Relaxed structures from a DFT study of CHNH2 adsorbed on Si-terminated C49-TiSi2(021) (axes a < c < b)

They can include metastable forms and reference structures, such as a clean host or a free molecule. Learned potentials proposed many of the starting structures, and made any amorphous part.

A slab (CH3NSi60Ti30), relaxed in rev-vdW-DF2 with the first 50 atoms held:
95
Lattice="11.7086 0 0 -1.6479 11.592 0 0 0 25" pbc="T T F"
Si 1.822 2.099 6
Si 10.859 4.418 6
Si 8.188 6.736 6
Si 5.517 9.055 6
Si 2.845 11.373 6
Si 8.806 2.053 6.371
Si 6.135 4.371 6.371
Si 3.464 6.689 6.371
Si 0.793 9.008 6.371
Si 9.83 11.326 6.371
Ti 7.108 0.096 7.026
Ti 4.437 2.414 7.026
Ti 1.766 4.732 7.026
Ti -0.906 7.051 7.026
Ti 8.132 9.369 7.026
Ti 11.299 2.226 7.299
Ti 8.627 4.544 7.299
Ti 5.956 6.863 7.299
Ti 3.285 9.181 7.299
Ti 0.614 11.499 7.299
Si 9.6 0.269 7.954
Si 6.929 2.587 7.954
Si 4.258 4.906 7.954
Si 1.586 7.224 7.954
Si -1.085 9.543 7.954
Si 4.876 0.222 8.325
Si 2.205 2.541 8.325
Si -0.466 4.859 8.325
Si 8.571 7.177 8.325
Si 5.9 9.496 8.325
Si 0.732 0.844 9.162
Si 9.77 3.162 9.162
Si 7.098 5.481 9.162
Si 4.427 7.799 9.162
Si 1.756 10.117 9.162
Si 7.717 0.797 9.533
Si 5.045 3.115 9.533
Si 2.374 5.434 9.533
Si -0.297 7.752 9.533
Si 8.74 10.07 9.533
Ti 3.347 1.158 10.188
Ti 0.676 3.477 10.188
Ti 9.713 5.795 10.188
Ti 7.042 8.114 10.188
Ti 4.371 10.432 10.188
Ti 10.209 0.97 10.46
Ti 7.538 3.289 10.46
Ti 4.866 5.607 10.46
Ti 2.195 7.926 10.46
Ti -0.476 10.244 10.46
Si 5.844 1.339 11.131
Si 0.503 5.975 11.135
Si 9.539 8.292 11.134
Si 6.871 10.608 11.132
Si 3.172 3.655 11.178
Si 1.107 1.285 11.476
Si 10.166 3.642 11.494
Si 7.502 5.957 11.511
Si 4.838 8.263 11.504
Si 2.175 10.591 11.488
Si 8.694 1.946 12.318
Si 6.017 4.271 12.342
Si 0.7 8.889 12.306
Si 9.723 11.21 12.334
Si 3.381 6.562 12.35
Si 3.94 1.797 12.789
Si 1.25 4.153 12.822
Si 10.296 6.472 12.809
Si 7.629 8.789 12.808
Si 4.965 11.102 12.79
Ti 11.204 2.198 13.308
Ti 8.587 4.5 13.323
Ti 5.914 6.823 13.347
Ti 3.24 9.158 13.299
Ti 0.588 11.406 13.285
Ti 6.463 2.047 13.61
Ti 1.128 6.708 13.599
Ti 10.162 9.015 13.611
Ti 7.495 11.338 13.612
Ti 3.768 4.349 13.774
Si 4.826 0.088 14.346
Si 1.9 2.178 14.266
Si -0.559 4.779 14.364
Si 8.501 7.093 14.367
Si 5.833 9.415 14.361
Si 8.878 2.166 14.636
Si 6.264 4.485 14.647
Si 3.575 6.903 14.643
Si 0.879 9.116 14.617
Si 9.949 11.469 14.651
C 3.045 2.951 15.455
H 3.865 2.368 15.883
N 2.956 4.266 15.908
H 2.03 4.707 15.939
H 3.561 4.553 16.681

A slab (CH3NSi60Ti30), relaxed in rev-vdW-DF2 with the first 50 atoms held:
95
Lattice="11.7086 0 0 -1.6479 11.592 0 0 0 25" pbc="T T F"
Si 1.822 2.099 6
Si 10.859 4.418 6
Si 8.188 6.736 6
Si 5.517 9.055 6
Si 2.845 11.373 6
Si 8.806 2.053 6.371
Si 6.135 4.371 6.371
Si 3.464 6.689 6.371
Si 0.793 9.008 6.371
Si 9.83 11.326 6.371
Ti 7.108 0.096 7.026
Ti 4.437 2.414 7.026
Ti 1.766 4.732 7.026
Ti -0.906 7.051 7.026
Ti 8.132 9.369 7.026
Ti 11.299 2.226 7.299
Ti 8.627 4.544 7.299
Ti 5.956 6.863 7.299
Ti 3.285 9.181 7.299
Ti 0.614 11.499 7.299
Si 9.6 0.269 7.954
Si 6.929 2.587 7.954
Si 4.258 4.906 7.954
Si 1.586 7.224 7.954
Si -1.085 9.543 7.954
Si 4.876 0.222 8.325
Si 2.205 2.541 8.325
Si -0.466 4.859 8.325
Si 8.571 7.177 8.325
Si 5.9 9.496 8.325
Si 0.732 0.844 9.162
Si 9.77 3.162 9.162
Si 7.098 5.481 9.162
Si 4.427 7.799 9.162
Si 1.756 10.117 9.162
Si 7.717 0.797 9.533
Si 5.045 3.115 9.533
Si 2.374 5.434 9.533
Si -0.297 7.752 9.533
Si 8.74 10.07 9.533
Ti 3.347 1.158 10.188
Ti 0.676 3.477 10.188
Ti 9.713 5.795 10.188
Ti 7.042 8.114 10.188
Ti 4.371 10.432 10.188
Ti 10.209 0.97 10.46
Ti 7.538 3.289 10.46
Ti 4.866 5.607 10.46
Ti 2.195 7.926 10.46
Ti -0.476 10.244 10.46
Si 5.847 1.335 11.141
Si 3.175 3.658 11.137
Si 0.499 5.975 11.139
Si 9.537 8.298 11.142
Si 6.869 10.612 11.161
Si 1.142 1.323 11.515
Si 10.165 3.627 11.498
Si 7.513 5.951 11.502
Si 4.831 8.272 11.509
Si 2.17 10.58 11.49
Si 8.725 1.891 12.348
Si 6.045 4.249 12.318
Si 3.351 6.578 12.318
Si 0.663 8.906 12.333
Si 9.744 11.238 12.354
Si 3.938 1.838 12.822
Si 1.26 4.157 12.819
Si 10.282 6.481 12.816
Si 7.596 8.744 12.79
Si 4.972 11.093 12.836
Ti 11.236 2.226 13.333
Ti 8.584 4.49 13.313
Ti 5.896 6.775 13.305
Ti 3.21 9.132 13.316
Ti 0.632 11.44 13.306
Ti 6.486 2.045 13.629
Ti 3.801 4.382 13.614
Ti 1.103 6.707 13.621
Ti 10.061 9.054 13.646
Ti 7.584 11.205 13.765
Si 8.449 7.029 14.337
Si 5.706 9.27 14.276
Si 4.803 0.131 14.354
Si 2.144 2.476 14.398
Si -0.554 4.779 14.353
Si 6.229 4.456 14.632
Si 3.527 6.793 14.633
Si 0.825 9.148 14.644
Si 0.19 0.141 14.713
Si 8.92 2.159 14.65
C 9.135 10.425 15.387
H 9.564 9.508 15.851
N 7.856 10.82 15.929
H 7.312 10.053 16.333
H 9.531 0.029 16.567

A slab (CH3NSi60Ti30), relaxed in rev-vdW-DF2 with the first 50 atoms held:
95
Lattice="11.7086 0 0 -1.6479 11.592 0 0 0 25" pbc="T T F"
Si 1.822 2.099 6
Si 10.859 4.418 6
Si 8.188 6.736 6
Si 5.517 9.055 6
Si 2.845 11.373 6
Si 8.806 2.053 6.371
Si 6.135 4.371 6.371
Si 3.464 6.689 6.371
Si 0.793 9.008 6.371
Si 9.83 11.326 6.371
Ti 7.108 0.096 7.026
Ti 4.437 2.414 7.026
Ti 1.766 4.732 7.026
Ti -0.906 7.051 7.026
Ti 8.132 9.369 7.026
Ti 11.299 2.226 7.299
Ti 8.627 4.544 7.299
Ti 5.956 6.863 7.299
Ti 3.285 9.181 7.299
Ti 0.614 11.499 7.299
Si 9.6 0.269 7.954
Si 6.929 2.587 7.954
Si 4.258 4.906 7.954
Si 1.586 7.224 7.954
Si -1.085 9.543 7.954
Si 4.876 0.222 8.325
Si 2.205 2.541 8.325
Si -0.466 4.859 8.325
Si 8.571 7.177 8.325
Si 5.9 9.496 8.325
Si 0.732 0.844 9.162
Si 9.77 3.162 9.162
Si 7.098 5.481 9.162
Si 4.427 7.799 9.162
Si 1.756 10.117 9.162
Si 7.717 0.797 9.533
Si 5.045 3.115 9.533
Si 2.374 5.434 9.533
Si -0.297 7.752 9.533
Si 8.74 10.07 9.533
Ti 3.347 1.158 10.188
Ti 0.676 3.477 10.188
Ti 9.713 5.795 10.188
Ti 7.042 8.114 10.188
Ti 4.371 10.432 10.188
Ti 10.209 0.97 10.46
Ti 7.538 3.289 10.46
Ti 4.866 5.607 10.46
Ti 2.195 7.926 10.46
Ti -0.476 10.244 10.46
Si 5.843 1.339 11.139
Si 3.171 3.655 11.14
Si 6.867 10.613 11.133
Si 0.502 5.983 11.152
Si 9.543 8.297 11.152
Si 1.141 1.321 11.506
Si 10.184 3.635 11.507
Si 7.51 5.952 11.507
Si 4.853 8.258 11.473
Si 2.155 10.584 11.511
Si 8.714 1.939 12.325
Si 6.031 4.258 12.321
Si 3.35 6.584 12.323
Si 9.742 11.199 12.333
Si 0.689 8.903 12.391
Si 3.927 1.831 12.817
Si 1.247 4.154 12.829
Si 10.279 6.458 12.814
Si 7.621 8.796 12.796
Si 4.959 11.117 12.815
Ti 11.252 2.173 13.323
Ti 8.573 4.473 13.32
Ti 5.888 6.809 13.29
Ti 3.34 9.117 13.262
Ti 0.552 11.49 13.334
Ti 6.469 2.056 13.62
Ti 3.778 4.387 13.619
Ti 7.5 11.323 13.615
Ti 1.093 6.731 13.697
Ti 10.129 8.968 13.715
Si 8.333 7.001 14.262
Si 5.831 9.408 14.348
Si 4.793 0.131 14.395
Si 2.12 2.454 14.358
Si -0.571 4.748 14.357
Si 8.901 2.144 14.641
Si 6.205 4.475 14.636
Si 3.566 6.831 14.632
Si 9.928 11.436 14.647
Si 1.301 9.359 14.699
C 0.447 7.954 15.538
N -0.979 8.232 15.757
H 10.22 7.383 16.03
H 0.959 7.484 16.394
H -1.147 8.938 16.486

A slab (CH3NSi60Ti30), relaxed in rev-vdW-DF2 with the first 50 atoms held:
95
Lattice="11.7086 0 0 -1.6479 11.592 0 0 0 25" pbc="T T F"
Si 1.822 2.099 6
Si 10.859 4.418 6
Si 8.188 6.736 6
Si 5.517 9.055 6
Si 2.845 11.373 6
Si 8.806 2.053 6.371
Si 6.135 4.371 6.371
Si 3.464 6.689 6.371
Si 0.793 9.008 6.371
Si 9.83 11.326 6.371
Ti 7.108 0.096 7.026
Ti 4.437 2.414 7.026
Ti 1.766 4.732 7.026
Ti -0.906 7.051 7.026
Ti 8.132 9.369 7.026
Ti 11.299 2.226 7.299
Ti 8.627 4.544 7.299
Ti 5.956 6.863 7.299
Ti 3.285 9.181 7.299
Ti 0.614 11.499 7.299
Si 9.6 0.269 7.954
Si 6.929 2.587 7.954
Si 4.258 4.906 7.954
Si 1.586 7.224 7.954
Si -1.085 9.543 7.954
Si 4.876 0.222 8.325
Si 2.205 2.541 8.325
Si -0.466 4.859 8.325
Si 8.571 7.177 8.325
Si 5.9 9.496 8.325
Si 0.732 0.844 9.162
Si 9.77 3.162 9.162
Si 7.098 5.481 9.162
Si 4.427 7.799 9.162
Si 1.756 10.117 9.162
Si 7.717 0.797 9.533
Si 5.045 3.115 9.533
Si 2.374 5.434 9.533
Si -0.297 7.752 9.533
Si 8.74 10.07 9.533
Ti 3.347 1.158 10.188
Ti 0.676 3.477 10.188
Ti 9.713 5.795 10.188
Ti 7.042 8.114 10.188
Ti 4.371 10.432 10.188
Ti 10.209 0.97 10.46
Ti 7.538 3.289 10.46
Ti 4.866 5.607 10.46
Ti 2.195 7.926 10.46
Ti -0.476 10.244 10.46
Si 5.846 1.338 11.135
Si 3.173 3.655 11.134
Si 0.505 5.971 11.132
Si 9.539 8.294 11.131
Si 6.867 10.609 11.178
Si 1.136 1.32 11.511
Si 10.18 3.626 11.504
Si 7.518 5.954 11.488
Si 4.802 8.24 11.475
Si 2.152 10.597 11.494
Si 8.723 1.924 12.35
Si 6.042 4.252 12.306
Si 3.357 6.572 12.334
Si 0.68 8.901 12.318
Si 9.711 11.226 12.342
Si 3.929 1.835 12.811
Si 1.263 4.153 12.806
Si 10.308 6.464 12.79
Si 7.634 8.752 12.789
Si 4.944 11.108 12.821
Ti 11.256 2.186 13.348
Ti 8.583 4.52 13.299
Ti 5.93 6.768 13.284
Ti 3.19 9.154 13.307
Ti 0.573 11.454 13.322
Ti 6.471 2.07 13.599
Ti 3.796 4.379 13.611
Ti 1.129 6.701 13.612
Ti 10.157 9.002 13.61
Ti 7.462 11.303 13.776
Si 8.522 7.042 14.346
Si 5.591 9.13 14.267
Si 4.785 0.14 14.364
Si 2.133 2.458 14.367
Si -0.532 4.778 14.361
Si 8.916 2.264 14.643
Si 6.222 4.479 14.617
Si 0.864 9.121 14.635
Si 9.959 11.439 14.647
Si 3.584 6.833 14.651
C 6.739 9.903 15.454
H 7.369 0.063 15.94
H 7.555 9.318 15.884
N 6.649 11.217 15.909
H 7.247 11.498 16.689

A slab (CH3NSi60Ti30), relaxed in rev-vdW-DF2 with the first 50 atoms held:
95
Lattice="11.7086 0 0 -1.6479 11.592 0 0 0 25" pbc="T T F"
Si 1.822 2.099 6
Si 10.859 4.418 6
Si 8.188 6.736 6
Si 5.517 9.055 6
Si 2.845 11.373 6
Si 8.806 2.053 6.371
Si 6.135 4.371 6.371
Si 3.464 6.689 6.371
Si 0.793 9.008 6.371
Si 9.83 11.326 6.371
Ti 7.108 0.096 7.026
Ti 4.437 2.414 7.026
Ti 1.766 4.732 7.026
Ti -0.906 7.051 7.026
Ti 8.132 9.369 7.026
Ti 11.299 2.226 7.299
Ti 8.627 4.544 7.299
Ti 5.956 6.863 7.299
Ti 3.285 9.181 7.299
Ti 0.614 11.499 7.299
Si 9.6 0.269 7.954
Si 6.929 2.587 7.954
Si 4.258 4.906 7.954
Si 1.586 7.224 7.954
Si -1.085 9.543 7.954
Si 4.876 0.222 8.325
Si 2.205 2.541 8.325
Si -0.466 4.859 8.325
Si 8.571 7.177 8.325
Si 5.9 9.496 8.325
Si 0.732 0.844 9.162
Si 9.77 3.162 9.162
Si 7.098 5.481 9.162
Si 4.427 7.799 9.162
Si 1.756 10.117 9.162
Si 7.717 0.797 9.533
Si 5.045 3.115 9.533
Si 2.374 5.434 9.533
Si -0.297 7.752 9.533
Si 8.74 10.07 9.533
Ti 3.347 1.158 10.188
Ti 0.676 3.477 10.188
Ti 9.713 5.795 10.188
Ti 7.042 8.114 10.188
Ti 4.371 10.432 10.188
Ti 10.209 0.97 10.46
Ti 7.538 3.289 10.46
Ti 4.866 5.607 10.46
Ti 2.195 7.926 10.46
Ti -0.476 10.244 10.46
Si 5.856 1.332 11.123
Si 3.168 3.653 11.135
Si 0.496 5.979 11.139
Si 9.538 8.294 11.136
Si 6.866 10.609 11.141
Si 1.118 1.302 11.493
Si 10.182 3.633 11.513
Si 7.519 5.964 11.513
Si 4.846 8.285 11.516
Si 2.17 10.594 11.514
Si 8.713 1.95 12.321
Si 6.057 4.275 12.318
Si 3.375 6.596 12.316
Si 0.707 8.901 12.329
Si 9.738 11.215 12.337
Si 4.02 1.831 12.765
Si 1.258 4.173 12.762
Si 10.29 6.509 12.786
Si 7.628 8.782 12.822
Si 4.95 11.104 12.824
Ti 8.595 4.506 13.344
Ti 5.918 6.825 13.337
Ti 3.25 9.134 13.345
Ti 11.244 2.183 13.387
Ti 0.582 11.475 13.353
Ti 6.463 2.063 13.602
Ti 3.822 4.385 13.553
Ti 1.123 6.684 13.604
Ti 10.169 9.014 13.61
Ti 7.489 11.336 13.612
Si 2.119 2.416 14.21
Si 4.777 0.151 14.363
Si -0.554 4.72 14.377
Si 8.514 7.075 14.361
Si 5.826 9.408 14.361
Si 8.856 2.164 14.634
Si 6.221 4.479 14.633
Si 3.546 6.772 14.63
Si 0.885 9.11 14.645
Si 9.917 11.426 14.657
C -0.151 3.172 15.418
N 1.274 2.976 15.877
H 10.873 3.06 16.272
H 1.7 3.814 16.307
H 1.324 2.207 16.56
